Relaxed structures from a DFT study of the coincidence interface of tetragonal MoSi2(110) with N-terminated WC-type TaN(0001)

They can include metastable forms and reference structures, such as a clean host or a free molecule. Learned potentials proposed many of the starting structures, and made any amorphous part.

A slab (Mo15N36Si30Ta27), relaxed in r2SCAN with the first 18 atoms held:
108
Lattice="9.0347 0 0 4.4959 7.8367 0 0 0 29.9707" pbc="T T F"
Ta 3.008 1.739 22.528
Ta 6.02 1.739 22.528
Ta 9.032 1.739 22.528
Ta 4.507 4.351 22.528
Ta 7.519 4.351 22.528
Ta 10.53 4.351 22.528
Ta 6.006 6.963 22.528
Ta 9.017 6.963 22.528
Ta 12.029 6.963 22.528
N 1.505 0.868 23.971
N 4.517 0.868 23.971
N 7.528 0.868 23.971
N 3.004 3.48 23.971
N 6.015 3.48 23.971
N 9.027 3.48 23.971
N 4.502 6.092 23.971
N 7.514 6.092 23.971
N 10.525 6.092 23.971
Si 2.113 0.865 7.242
Si 6.638 0.87 7.179
Si 4.311 2.139 7.235
Si 8.829 2.138 7.179
Si 4.371 4.79 7.197
Si 8.892 4.794 7.204
Si 6.562 6.062 7.205
Si 11.074 6.055 7.212
Mo 2.09 3.457 7.298
Mo 6.593 3.465 7.294
Mo 4.333 7.382 7.304
Mo 8.834 7.386 7.3
Si 5.467 0.187 9.419
Si 10 2.822 9.429
Si 3.196 4.112 9.444
Si 7.716 4.117 9.424
Si 0.938 0.184 9.474
Mo 3.212 1.502 9.523
Mo 7.727 1.504 9.457
Si 5.49 2.822 9.458
Mo 5.472 5.423 9.48
Mo 9.986 5.425 9.496
Si 7.74 6.735 9.476
Si 12.254 6.742 9.452
Si 6.581 0.836 11.678
Si 2.072 0.863 11.739
Si 4.346 2.143 11.735
Si 8.815 2.189 11.687
Mo 6.602 3.465 11.673
Si 4.387 4.823 11.721
Si 8.847 4.77 11.692
Si 11.139 6.017 11.731
Mo 4.326 7.378 11.697
Mo 2.071 3.486 11.757
Si 6.607 6.043 11.775
Mo 8.861 7.365 11.774
Si 9.806 2.852 13.848
Si 3.287 4.152 13.848
Si 0.917 0.303 13.92
Mo 7.639 1.361 13.862
Si 5.576 2.809 13.859
Si 7.695 6.906 13.854
Si 10.752 7.056 13.862
Mo 3.104 1.603 13.998
Mo 5.575 5.423 14.098
N 9.102 3.434 15.368
N 7.489 6.118 15.404
N 10.563 6.213 15.428
N 3.009 3.505 15.474
N 5.926 3.579 15.456
N 1.517 0.796 15.567
N 4.408 0.91 15.568
N 4.439 6.114 15.613
N 7.546 0.788 15.678
Ta 6.001 1.761 16.729
Ta 7.545 4.348 16.686
Ta 10.51 4.379 16.703
Ta 9.025 6.981 16.727
Ta 2.995 1.745 16.83
Ta 9.043 1.748 16.78
Ta 4.503 4.364 16.805
Ta 6.011 6.928 16.794
Ta 12.034 6.944 16.814
N 1.506 0.865 18.241
N 4.519 0.878 18.222
N 2.994 3.487 18.219
N 6.028 3.473 18.196
N 9.033 3.489 18.166
N 7.529 6.077 18.192
N 10.513 6.096 18.203
N 7.526 0.876 18.253
N 4.508 6.082 18.271
Ta 6.026 1.742 19.628
Ta 9.03 1.741 19.635
Ta 4.511 4.351 19.642
Ta 7.524 4.351 19.602
Ta 10.527 4.357 19.612
Ta 6.01 6.957 19.643
Ta 9.018 6.96 19.619
Ta 12.029 6.966 19.647
Ta 3.008 1.742 19.654
N 1.504 0.868 21.024
N 4.52 0.866 21.018
N 7.528 0.872 21.021
N 2.998 3.485 21.019
N 6.024 3.481 21.011
N 9.027 3.487 21.005
N 4.504 6.092 21.027
N 7.521 6.088 21.008
N 10.521 6.091 21.012

A slab (Mo16N36Si32Ta27), relaxed in r2SCAN with the first 18 atoms held:
111
Lattice="9.0347 0 0 4.4959 7.8367 0 0 0 29.9707" pbc="T T F"
Ta 2.992 1.768 22.528
Ta 6.003 1.768 22.528
Ta 9.015 1.768 22.528
Ta 4.49 4.38 22.528
Ta 7.502 4.38 22.528
Ta 10.513 4.38 22.528
Ta 5.989 6.992 22.528
Ta 9 6.992 22.528
Ta 12.012 6.992 22.528
N 1.488 0.897 23.971
N 4.5 0.897 23.971
N 7.511 0.897 23.971
N 2.987 3.509 23.971
N 5.998 3.509 23.971
N 9.01 3.509 23.971
N 4.486 6.121 23.971
N 7.497 6.121 23.971
N 10.509 6.121 23.971
Si 1.182 0.719 6.908
Si 5.701 0.721 6.91
Si 3.377 1.991 6.904
Si 7.902 1.991 6.912
Si 3.432 4.638 6.91
Si 7.959 4.645 6.931
Si 5.629 5.915 6.912
Si 10.139 5.907 6.936
Mo 5.672 3.32 6.987
Mo 10.179 3.318 7.014
Mo 7.913 7.23 7.014
Mo 12.424 7.231 6.999
Si 9.036 0.035 9.149
Si 4.561 2.676 9.125
Si 6.787 3.966 9.134
Si 4.53 0.033 9.16
Mo 2.278 1.354 9.18
Mo 6.797 1.362 9.178
Si 9.073 2.678 9.17
Si 11.288 3.965 9.16
Mo 4.533 5.27 9.178
Mo 9.048 5.276 9.225
Si 6.807 6.59 9.17
Si 11.31 6.586 9.153
Si 3.388 1.997 11.322
Si 1.174 0.715 11.386
Si 5.694 0.675 11.427
Si 7.92 2.019 11.426
Mo 5.685 3.328 11.391
Si 3.388 4.655 11.427
Si 5.662 5.918 11.426
Mo 12.415 7.225 11.39
Mo 10.182 3.315 11.481
Si 7.945 4.637 11.49
Mo 7.912 7.235 11.481
Si 10.146 5.911 11.55
Si 4.487 2.634 13.363
Si 0.053 0.065 13.456
Mo 6.856 1.32 13.602
Mo 4.527 5.342 13.602
Mo 2.233 1.328 13.658
Si 4.584 0.216 13.847
Si 9.024 2.703 13.803
Si 2.438 3.921 13.847
Si 6.697 3.914 13.795
Si 6.805 6.534 13.803
Mo 9.041 5.271 13.918
Si 11.227 6.537 13.87
N 9.048 3.535 15.453
N 6.111 3.574 15.484
N 7.538 6.141 15.453
N 10.516 6.126 15.512
N 4.503 0.739 15.561
N 1.508 0.908 15.586
N 7.534 0.894 15.58
N 2.852 3.59 15.561
N 4.494 6.142 15.58
Ta 2.994 1.769 16.731
Ta 6.005 1.771 16.704
Ta 4.494 4.379 16.704
Ta 9.015 1.746 16.783
Ta 7.518 4.389 16.762
Ta 10.49 4.39 16.805
Ta 5.971 7.003 16.783
Ta 8.998 6.967 16.805
Ta 12.036 7.006 16.792
N 1.49 0.898 18.238
N 4.499 0.894 18.212
N 7.513 0.898 18.235
N 2.984 3.509 18.212
N 6 3.51 18.185
N 9.007 3.498 18.228
N 4.488 6.122 18.235
N 7.486 6.124 18.228
N 10.518 6.127 18.244
Ta 2.994 1.769 19.626
Ta 6.003 1.769 19.616
Ta 9.015 1.77 19.638
Ta 4.492 4.379 19.616
Ta 7.501 4.379 19.626
Ta 10.514 4.38 19.639
Ta 5.991 6.991 19.638
Ta 9.001 6.993 19.639
Ta 12.013 6.993 19.64
N 1.491 0.899 21.02
N 4.502 0.902 21.013
N 7.509 0.901 21.018
N 2.992 3.509 21.013
N 5.997 3.508 21.006
N 9.009 3.511 21.019
N 4.488 6.117 21.018
N 7.498 6.119 21.019
N 10.51 6.122 21.023

A slab (Mo16N36Si32Ta27), relaxed in r2SCAN with the first 18 atoms held:
111
Lattice="9.0347 0 0 4.4959 7.8367 0 0 0 29.9707" pbc="T T F"
Ta 3.01 1.736 22.528
Ta 6.022 1.736 22.528
Ta 9.033 1.736 22.528
Ta 4.509 4.348 22.528
Ta 7.52 4.348 22.528
Ta 10.532 4.348 22.528
Ta 6.007 6.96 22.528
Ta 9.019 6.96 22.528
Ta 12.03 6.96 22.528
N 1.507 0.865 23.971
N 4.518 0.865 23.971
N 7.53 0.865 23.971
N 3.005 3.477 23.971
N 6.017 3.477 23.971
N 9.028 3.477 23.971
N 4.504 6.089 23.971
N 7.516 6.089 23.971
N 10.527 6.089 23.971
Si 2.698 0.684 6.909
Si 7.214 0.682 6.908
Si 4.9 1.954 6.912
Si 9.41 1.954 6.904
Si 4.957 4.608 6.93
Si 9.465 4.601 6.909
Si 7.137 5.87 6.937
Si 11.662 5.878 6.912
Mo 2.67 3.283 6.986
Mo 7.177 3.281 7.013
Mo 4.911 7.193 7.013
Mo 9.422 7.194 6.999
Si 1.559 2.639 9.125
Si 3.785 3.929 9.133
Si 10.53 7.835 9.149
Mo 3.795 1.325 9.178
Mo 8.311 1.317 9.179
Si 6.071 2.641 9.17
Si 8.286 3.928 9.16
Mo 6.047 5.239 9.225
Mo 10.566 5.233 9.178
Si 8.308 6.549 9.153
Si 3.805 6.553 9.17
Si 6.024 7.833 9.16
Si 9.422 1.961 11.323
Si 2.692 0.638 11.427
Si 7.207 0.678 11.386
Si 4.919 1.982 11.426
Mo 2.684 3.291 11.39
Si 9.421 4.619 11.427
Si 11.695 5.881 11.426
Mo 9.413 7.189 11.39
Mo 7.181 3.278 11.481
Si 4.944 4.6 11.49
Si 7.144 5.874 11.55
Mo 4.91 7.198 11.481
Si 10.522 2.598 13.364
Si 6.086 0.029 13.455
Mo 3.856 1.285 13.602
Mo 10.562 5.306 13.602
Mo 8.267 1.292 13.657
Si 1.583 0.18 13.848
Si 6.023 2.667 13.803
Si 3.697 3.878 13.794
Si 8.472 3.884 13.848
Si 3.805 6.498 13.803
Mo 6.042 5.236 13.919
Si 8.227 6.502 13.869
N 3.113 3.54 15.485
N 6.051 3.5 15.452
N 4.541 6.107 15.452
N 7.519 6.092 15.512
N 1.506 0.706 15.561
N 4.537 0.86 15.58
N 7.547 0.875 15.586
N 8.89 3.556 15.561
N 10.532 6.109 15.58
Ta 3.009 1.737 16.705
Ta 9.034 1.736 16.73
Ta 10.532 4.346 16.705
Ta 6.019 1.713 16.783
Ta 4.521 4.355 16.762
Ta 7.494 4.357 16.805
Ta 6.002 6.933 16.805
Ta 9.04 6.973 16.792
Ta 12.009 6.969 16.783
N 1.504 0.861 18.212
N 4.518 0.865 18.235
N 7.53 0.865 18.238
N 3.004 3.477 18.186
N 6.011 3.465 18.228
N 9.024 3.477 18.212
N 4.491 6.091 18.228
N 7.523 6.094 18.244
N 10.527 6.089 18.235
Ta 3.009 1.737 19.617
Ta 6.021 1.737 19.638
Ta 9.034 1.736 19.626
Ta 4.506 4.347 19.626
Ta 7.52 4.348 19.639
Ta 10.532 4.346 19.617
Ta 6.007 6.96 19.639
Ta 9.019 6.96 19.64
Ta 12.031 6.959 19.638
N 1.508 0.869 21.013
N 4.515 0.868 21.018
N 7.532 0.866 21.02
N 3.003 3.476 21.006
N 6.015 3.478 21.019
N 9.033 3.477 21.013
N 4.504 6.087 21.019
N 7.516 6.09 21.023
N 10.528 6.085 21.018

A slab (Mo18N36Si36Ta27), relaxed in r2SCAN with the first 18 atoms held:
117
Lattice="9.0347 0 0 4.4959 7.8367 0 0 0 29.9707" pbc="T T F"
Ta 3.007 1.741 22.528
Ta 6.018 1.741 22.528
Ta 9.03 1.741 22.528
Ta 4.505 4.354 22.528
Ta 7.517 4.354 22.528
Ta 10.529 4.354 22.528
Ta 6.004 6.966 22.528
Ta 9.016 6.966 22.528
Ta 12.027 6.966 22.528
N 1.503 0.871 23.971
N 4.515 0.871 23.971
N 7.527 0.871 23.971
N 3.002 3.483 23.971
N 6.014 3.483 23.971
N 9.025 3.483 23.971
N 4.501 6.095 23.971
N 7.512 6.095 23.971
N 10.524 6.095 23.971
Si 2.284 1.641 5.222
Si 6.804 1.642 5.238
Si 4.476 2.913 5.222
Si 8.994 2.912 5.232
Si 4.53 5.562 5.231
Si 9.049 5.56 5.214
Si 6.725 6.83 5.227
Si 11.245 6.831 5.215
Mo 4.517 0.318 5.299
Mo 9.035 0.32 5.302
Mo 6.761 4.236 5.301
Mo 11.278 4.236 5.299
Si 7.871 4.875 7.449
Si 1.112 0.965 7.464
Si 5.631 0.964 7.46
Mo 3.381 2.283 7.486
Mo 7.901 2.275 7.502
Si 5.654 3.592 7.458
Si 10.168 3.589 7.462
Si 3.358 4.88 7.456
Mo 5.627 6.199 7.497
Mo 10.149 6.192 7.481
Si 7.9 7.513 7.452
Si 12.423 7.515 7.457
Mo 4.51 0.34 9.708
Si 2.257 1.624 9.743
Si 4.515 2.929 9.741
Mo 6.77 4.234 9.738
Mo 11.287 4.215 9.747
Si 4.51 5.544 9.744
Si 8.998 5.535 9.684
Si 11.28 6.855 9.715
Mo 9.046 0.328 9.76
Si 6.794 1.633 9.772
Si 9.024 2.923 9.804
Si 6.757 6.845 9.759
Mo 10.146 6.228 11.807
Si 5.612 0.963 11.977
Mo 3.407 2.246 11.977
Si 5.654 3.57 12.018
Si 3.385 4.861 11.976
Si 7.899 4.905 11.997
Mo 5.646 6.169 11.987
Si 7.942 7.48 11.983
Si 12.387 7.488 12.005
Si 1.183 0.891 12.059
Mo 7.886 2.303 12.082
Si 10.15 3.719 12.053
Si 11.057 6.581 13.938
Mo 10.236 2.361 14.144
Mo 8.914 0.138 14.216
Si 3.838 2.176 14.343
Si 6.037 5.875 14.352
Si 7.449 2.649 14.486
N 3.039 3.356 15.439
N 6.126 3.432 15.423
N 8.89 3.395 15.405
N 4.46 0.997 15.485
N 7.47 1.048 15.483
N 4.627 6.088 15.474
N 7.373 6.07 15.472
N 10.57 6.115 15.49
N 1.487 0.86 15.566
Ta 4.523 4.329 16.729
Ta 10.537 4.353 16.694
Ta 8.995 6.979 16.673
Ta 2.99 1.727 16.843
Ta 5.974 1.737 16.784
Ta 9.045 1.724 16.803
Ta 7.528 4.389 16.763
Ta 6.017 6.975 16.838
Ta 12.056 6.969 16.765
N 4.512 0.861 18.219
N 7.519 0.852 18.23
N 3.006 3.495 18.201
N 6.013 3.485 18.205
N 9.045 3.501 18.202
N 4.5 6.082 18.217
N 7.522 6.1 18.21
N 10.526 6.094 18.164
N 1.506 0.87 18.279
Ta 6.02 1.738 19.636
Ta 9.029 1.743 19.645
Ta 4.506 4.354 19.621
Ta 7.524 4.355 19.627
Ta 10.532 4.359 19.608
Ta 9.02 6.963 19.609
Ta 12.026 6.961 19.625
Ta 3.008 1.745 19.654
Ta 6.003 6.964 19.653
N 1.5 0.873 21.028
N 4.518 0.863 21.016
N 7.526 0.868 21.018
N 3.001 3.492 21.012
N 6.015 3.485 21.013
N 9.03 3.488 21.012
N 4.496 6.09 21.017
N 7.521 6.095 21.013
N 10.521 6.094 21.003

A slab (Mo18N36Si36Ta27), relaxed in r2SCAN with the first 18 atoms held:
117
Lattice="9.0347 0 0 4.4959 7.8367 0 0 0 29.9707" pbc="T T F"
Ta 3.007 1.741 22.528
Ta 6.018 1.741 22.528
Ta 9.03 1.741 22.528
Ta 4.505 4.354 22.528
Ta 7.517 4.354 22.528
Ta 10.529 4.354 22.528
Ta 6.004 6.966 22.528
Ta 9.016 6.966 22.528
Ta 12.027 6.966 22.528
N 1.503 0.871 23.971
N 4.515 0.871 23.971
N 7.527 0.871 23.971
N 3.002 3.483 23.971
N 6.014 3.483 23.971
N 9.025 3.483 23.971
N 4.501 6.095 23.971
N 7.512 6.095 23.971
N 10.524 6.095 23.971
Si 2.542 1.929 5.244
Si 4.732 3.199 5.249
Si 4.787 5.849 5.246
Si 9.303 5.846 5.238
Si 11.501 7.117 5.241
Mo 4.774 0.603 5.323
Mo 9.292 0.607 5.322
Si 7.059 1.929 5.251
Si 9.248 3.201 5.254
Mo 7.016 4.523 5.325
Mo 11.534 4.523 5.321
Si 6.982 7.117 5.25
Si 1.371 1.251 7.479
Si 5.884 1.252 7.482
Mo 3.636 2.567 7.514
Mo 8.156 2.56 7.523
Si 5.906 3.877 7.484
Si 10.426 3.876 7.481
Si 3.613 5.163 7.474
Si 8.124 5.164 7.475
Mo 5.88 6.487 7.519
Mo 10.402 6.477 7.51
Si 8.156 7.799 7.478
Si 12.679 7.803 7.475
Mo 4.763 0.624 9.743
Si 9.263 5.824 9.741
Si 11.538 7.139 9.706
Mo 9.297 0.619 9.785
Si 2.519 1.915 9.789
Si 7.032 1.916 9.807
Si 4.756 3.212 9.783
Si 9.266 3.205 9.775
Mo 7.014 4.514 9.752
Mo 11.539 4.502 9.774
Si 4.759 5.827 9.768
Si 7.013 7.134 9.767
Mo 10.391 6.492 11.856
Si 12.617 7.754 11.946
Si 5.862 1.211 12.039
Si 5.915 3.861 12.023
Si 10.362 3.902 12.004
Si 3.624 5.152 12.035
Si 8.128 5.187 12.006
Mo 5.891 6.456 11.977
Si 8.206 7.767 12.028
Si 1.451 1.163 12.115
Mo 3.664 2.559 12.062
Mo 8.135 2.573 12.09
Si 10.519 5.395 13.933
Mo 9.16 0.365 14.21
Mo 10.471 2.69 14.185
Si 6.078 6.045 14.321
Si 4.348 2.458 14.474
Si 7.549 2.64 14.472
N 5.992 3.29 15.279
N 7.558 1.026 15.412
N 4.636 6.11 15.423
N 1.532 0.908 15.548
N 4.499 1.004 15.49
N 3.115 3.396 15.474
N 8.858 3.436 15.479
N 10.546 6.045 15.497
N 7.386 6.07 15.477
Ta 4.522 4.375 16.75
Ta 9.002 6.981 16.667
Ta 12.037 6.964 16.7
Ta 3.017 1.733 16.81
Ta 6.009 1.695 16.783
Ta 9.045 1.753 16.821
Ta 10.539 4.329 16.765
Ta 7.486 4.39 16.769
Ta 6.01 6.993 16.832
N 7.529 0.847 18.211
N 4.517 0.861 18.212
N 3.009 3.492 18.218
N 6.011 3.484 18.2
N 9.032 3.504 18.222
N 4.492 6.094 18.201
N 7.524 6.096 18.202
N 10.527 6.095 18.165
N 1.505 0.871 18.271
Ta 3.009 1.744 19.648
Ta 6.023 1.738 19.632
Ta 9.032 1.742 19.648
Ta 4.507 4.356 19.624
Ta 7.52 4.356 19.63
Ta 10.532 4.36 19.625
Ta 6.004 6.966 19.649
Ta 9.021 6.964 19.607
Ta 12.026 6.963 19.612
N 1.503 0.872 21.025
N 4.519 0.865 21.013
N 7.526 0.866 21.014
N 3.005 3.489 21.015
N 6.014 3.485 21.013
N 9.026 3.488 21.017
N 4.496 6.094 21.012
N 7.521 6.097 21.012
N 10.524 6.1 21.002

A slab (Mo19N36Si38Ta27), relaxed in r2SCAN with the first 18 atoms held:
120
Lattice="9.0347 0 0 4.4959 7.8367 0 0 0 29.9707" pbc="T T F"
Ta 1.503 0.871 22.528
Ta 4.515 0.871 22.528
Ta 7.527 0.871 22.528
Ta 3.002 3.483 22.528
Ta 6.014 3.483 22.528
Ta 9.025 3.483 22.528
Ta 4.501 6.095 22.528
Ta 7.512 6.095 22.528
Ta 10.524 6.095 22.528
N 3.007 1.741 23.971
N 6.018 1.741 23.971
N 9.03 1.741 23.971
N 4.505 4.354 23.971
N 7.517 4.354 23.971
N 10.529 4.354 23.971
N 6.004 6.966 23.971
N 9.016 6.966 23.971
N 12.027 6.966 23.971
Si 6.922 0.393 4.95
Si 9.168 4.313 4.949
Si 2.408 0.394 4.955
Mo 9.211 1.719 5.041
Si 2.466 3.044 4.954
Si 6.978 3.042 4.956
Si 4.651 4.31 4.952
Mo 6.938 5.637 5.044
Mo 11.458 5.638 5.048
Si 4.71 6.963 4.954
Si 9.226 6.961 4.95
Mo 4.693 1.716 5.052
Si 3.581 1.073 7.197
Si 8.1 1.073 7.182
Si 5.799 2.36 7.196
Si 10.321 2.361 7.183
Mo 3.561 3.675 7.247
Mo 8.07 3.677 7.234
Si 5.826 4.993 7.189
Si 10.345 4.992 7.183
Si 8.049 6.28 7.191
Si 12.572 6.28 7.192
Mo 5.808 7.596 7.235
Mo 10.323 7.596 7.24
Si 2.437 3.028 9.446
Si 2.442 0.421 9.499
Si 6.94 0.408 9.453
Mo 4.681 1.73 9.539
Mo 9.206 1.721 9.466
Si 6.937 3.024 9.467
Si 4.68 4.324 9.497
Si 9.196 4.328 9.465
Mo 6.937 5.639 9.482
Mo 11.464 5.617 9.498
Si 4.696 6.946 9.478
Si 9.206 6.947 9.463
Si 8.017 1.115 11.643
Si 8.145 6.249 11.645
Si 10.365 2.38 11.673
Mo 8.083 3.659 11.679
Si 10.305 4.959 11.749
Si 12.586 6.246 11.663
Mo 5.791 7.647 11.682
Mo 10.343 7.563 11.672
Si 3.529 1.123 11.826
Si 5.8 2.428 11.822
Mo 3.53 3.69 11.834
Si 5.848 4.979 11.764
Si 9.034 2.077 13.7
Si 7.791 4.879 13.827
Mo 8.229 7.412 13.826
Mo 12.524 7.525 13.752
Si 6.066 1.18 13.864
Si 4.342 4.799 13.889
Si 5.874 6.554 13.866
Mo 10.46 6.129 14.114
Si 2.299 2.955 14.197
N 9.007 1.729 15.444
N 2.948 1.817 15.413
N 10.595 4.291 15.355
N 5.976 1.76 15.488
N 7.538 4.39 15.482
N 4.488 4.385 15.553
N 9.117 6.917 15.593
N 11.966 6.886 15.596
N 6.013 7.007 15.556
Ta 1.496 0.894 16.744
Ta 4.495 0.9 16.738
Ta 7.513 0.875 16.741
Ta 6.023 3.491 16.726
Ta 9.017 3.485 16.724
Ta 3.018 3.489 16.792
Ta 4.51 6.102 16.81
Ta 7.524 6.107 16.785
Ta 10.535 6.057 16.855
N 3.001 1.747 18.206
N 6.009 1.743 18.191
N 9.022 1.745 18.189
N 10.527 4.332 18.228
N 4.517 4.355 18.224
N 7.518 4.357 18.197
N 6.008 6.973 18.229
N 9.018 6.973 18.245
N 12.025 6.962 18.246
Ta 1.5 0.873 19.622
Ta 4.512 0.873 19.624
Ta 7.523 0.873 19.622
Ta 3.003 3.479 19.638
Ta 6.015 3.481 19.618
Ta 9.021 3.479 19.618
Ta 4.504 6.098 19.643
Ta 7.512 6.099 19.635
Ta 10.521 6.095 19.661
N 3.005 1.74 21.014
N 6.017 1.743 21.01
N 9.028 1.743 21.009
N 7.516 4.35 21.011
N 10.524 4.347 21.021
N 4.509 4.351 21.018
N 6.004 6.971 21.018
N 9.012 6.97 21.022
N 12.028 6.971 21.024

A slab (Mo19N36Si38Ta27), relaxed in r2SCAN with the first 18 atoms held:
120
Lattice="9.0347 0 0 4.4959 7.8367 0 0 0 29.9707" pbc="T T F"
Ta 1.503 0.871 22.528
Ta 4.515 0.871 22.528
Ta 7.527 0.871 22.528
Ta 3.002 3.483 22.528
Ta 6.014 3.483 22.528
Ta 9.025 3.483 22.528
Ta 4.501 6.095 22.528
Ta 7.512 6.095 22.528
Ta 10.524 6.095 22.528
N 3.007 1.741 23.971
N 6.018 1.741 23.971
N 9.03 1.741 23.971
N 4.505 4.354 23.971
N 7.517 4.354 23.971
N 10.529 4.354 23.971
N 6.004 6.966 23.971
N 9.016 6.966 23.971
N 12.027 6.966 23.971
Si 2.586 0.297 4.912
Si 7.099 0.296 4.906
Si 2.644 2.949 4.912
Si 7.157 2.947 4.917
Si 4.83 4.216 4.907
Si 9.346 4.217 4.91
Si 4.888 6.865 4.913
Si 9.405 6.865 4.91
Mo 4.872 1.622 5.01
Mo 9.389 1.622 4.999
Mo 7.117 5.541 5.005
Mo 11.636 5.542 5.009
Si 8.276 0.977 7.138
Si 1.462 2.265 7.141
Si 6.006 4.897 7.148
Si 10.523 4.898 7.144
Si 3.761 0.977 7.15
Si 5.981 2.266 7.154
Mo 3.74 3.581 7.205
Mo 8.251 3.582 7.198
Si 3.716 6.185 7.152
Si 8.228 6.183 7.152
Mo 5.986 7.499 7.195
Mo 10.501 7.501 7.2
Si 2.612 0.316 9.437
Si 7.122 0.316 9.424
Mo 9.378 1.623 9.426
Si 2.618 2.938 9.389
Si 7.126 2.932 9.439
Si 9.374 4.236 9.434
Mo 7.119 5.54 9.448
Si 4.872 6.847 9.444
Si 9.387 6.848 9.424
Mo 4.869 1.634 9.487
Si 4.864 4.231 9.459
Mo 11.641 5.528 9.461
Si 1.495 2.311 11.553
Si 8.329 6.127 11.611
Si 3.729 6.16 11.633
Mo 5.978 7.543 11.648
Mo 10.506 7.482 11.632
Si 3.726 0.999 11.686
Si 8.206 1.017 11.666
Mo 3.722 3.582 11.74
Mo 8.278 3.563 11.687
Si 10.514 4.867 11.741
Si 6.001 2.331 11.781
Si 6.009 4.889 11.752
Si 9.28 2.001 13.708
Mo 8.356 7.374 13.729
Si 2.79 2.029 13.768
Si 7.763 4.788 13.835
Mo 12.632 7.408 13.758
Si 6.016 1.031 13.885
Si 4.328 4.759 13.856
Si 5.986 6.481 13.884
Mo 10.522 6.044 14.156
N 9.054 1.744 15.44
N 6.002 1.742 15.477
N 2.995 1.766 15.487
N 4.47 4.365 15.529
N 7.539 4.364 15.504
N 10.533 4.46 15.508
N 9.083 6.891 15.595
N 11.964 6.883 15.606
N 6.014 7 15.571
Ta 4.511 0.872 16.748
Ta 7.529 0.876 16.735
Ta 2.981 3.5 16.74
Ta 6.015 3.483 16.72
Ta 9.041 3.496 16.72
Ta 1.504 0.887 16.758
Ta 4.516 6.095 16.801
Ta 7.504 6.09 16.798
Ta 10.521 6.088 16.876
N 3.007 1.744 18.204
N 6.018 1.74 18.19
N 9.027 1.744 18.191
N 7.516 4.349 18.204
N 10.525 4.337 18.241
N 4.505 4.351 18.209
N 6.004 6.966 18.235
N 9.005 6.968 18.258
N 12.036 6.97 18.257
Ta 1.502 0.873 19.624
Ta 4.511 0.872 19.626
Ta 7.527 0.873 19.622
Ta 3.001 3.478 19.625
Ta 6.013 3.479 19.613
Ta 9.022 3.478 19.619
Ta 4.502 6.096 19.641
Ta 7.508 6.095 19.64
Ta 10.522 6.096 19.67
N 3.006 1.743 21.012
N 6.018 1.743 21.01
N 9.027 1.743 21.01
N 4.506 4.347 21.014
N 7.514 4.347 21.012
N 10.526 4.345 21.021
N 6.003 6.97 21.02
N 9.011 6.971 21.027
N 12.03 6.972 21.026
